Relaxed crystal structures

NiSeO3 (Pnma), relaxed in r2SCAN+U:
{"group": "Pnma", "cell": {"a": 5.904, "b": 7.549, "c": 4.948}, "sites": [["Ni", "4b", 0, 0, 0.5], ["Se", "4c", 0.0212, 0.25, 0.9805], ["O", "4c", 0.0718, 0.25, 0.3238], ["O", "8d", 0.183, 0.0754, 0.8611]]}

Ni7O8 (P4/mmm), relaxed in r2SCAN+U:
{"group": "P4/mmm", "cell": {"a": 5.868, "c": 4.109}, "sites": [["Ni", "1c", 0.5, 0.5, 0], ["Ni", "2f", 0, 0.5, 0], ["Ni", "4k", 0.2408, 0.2408, 0.5], ["O", "4j", 0.2739, 0.2739, 0], ["O", "1b", 0, 0, 0.5], ["O", "1d", 0.5, 0.5, 0.5], ["O", "2e", 0, 0.5, 0.5]]}
